Relaxed structures: AlSe

The crystal structure of AlSe was changed from R3m to R-3m, rocksalt or wurtzite. The composition was held, and the atoms and the lattice relaxed within each structure's symmetry.

AlSe (R3m), relaxed in LDA (GPAW):
{"group": "R3m", "cell": {"a": 3.7, "c": 24.144}, "sites": [["Al", "3a", 0, 0, 0.0999], ["Al", "3a", 0, 0, 0.994], ["Se", "3a", 0, 0, 0.279], ["Se", "3a", 0, 0, 0.4815]]}

AlSe (R3m), relaxed in HSE06+D3(BJ) (VASP):
{"group": "R3m", "cell": {"a": 3.698, "c": 23.995}, "sites": [["Al", "3a", 0, 0, 0.1001], ["Al", "3a", 0, 0, 0.9938], ["Se", "3a", 0, 0, 0.2792], ["Se", "3a", 0, 0, 0.4813]]}

AlSe (Fm-3m), relaxed in r2SCAN+D3(BJ) (VASP):
{"group": "Fm-3m", "cell": {"a": 5.396}, "sites": [["Al", "4a", 0, 0, 0], ["Se", "4b", 0, 0, 0.5]]}

AlSe (Fm-3m), relaxed in LDA (GPAW):
{"group": "Fm-3m", "cell": {"a": 5.363}, "sites": [["Al", "4a", 0, 0, 0], ["Se", "4b", 0, 0, 0.5]]}

AlSe (Fm-3m), relaxed in HSE06+D3(BJ) (VASP):
{"group": "Fm-3m", "cell": {"a": 5.323}, "sites": [["Al", "4a", 0, 0, 0], ["Se", "4b", 0, 0, 0.5]]}

AlSe (P63/mmc), unstable to distortion according to a learned potential, relaxed in r2SCAN+D3(BJ) (VASP):
{"group": "P6_3/mmc", "cell": {"a": 4.513, "c": 5.326}, "sites": [["Al", "2d", "1/3", "2/3", 0.75], ["Se", "2c", "1/3", "2/3", 0.25]]}

AlSe (P63/mmc), unstable to distortion according to a learned potential, relaxed in rev-vdW-DF2 (Quantum ESPRESSO):
{"group": "P6_3/mmc", "cell": {"a": 4.558, "c": 5.394}, "sites": [["Al", "2d", "1/3", "2/3", 0.75], ["Se", "2c", "1/3", "2/3", 0.25]]}

AlSe (P63/mmc), unstable to distortion according to a learned potential, relaxed in LDA (GPAW):
{"group": "P6_3/mmc", "cell": {"a": 4.485, "c": 5.295}, "sites": [["Al", "2d", "1/3", "2/3", 0.75], ["Se", "2c", "1/3", "2/3", 0.25]]}

AlSe (P63/mmc), unstable to distortion according to a learned potential, relaxed in HSE06+D3(BJ) (VASP):
{"group": "P6_3/mmc", "cell": {"a": 4.468, "c": 5.25}, "sites": [["Al", "2d", "1/3", "2/3", 0.75], ["Se", "2c", "1/3", "2/3", 0.25]]}
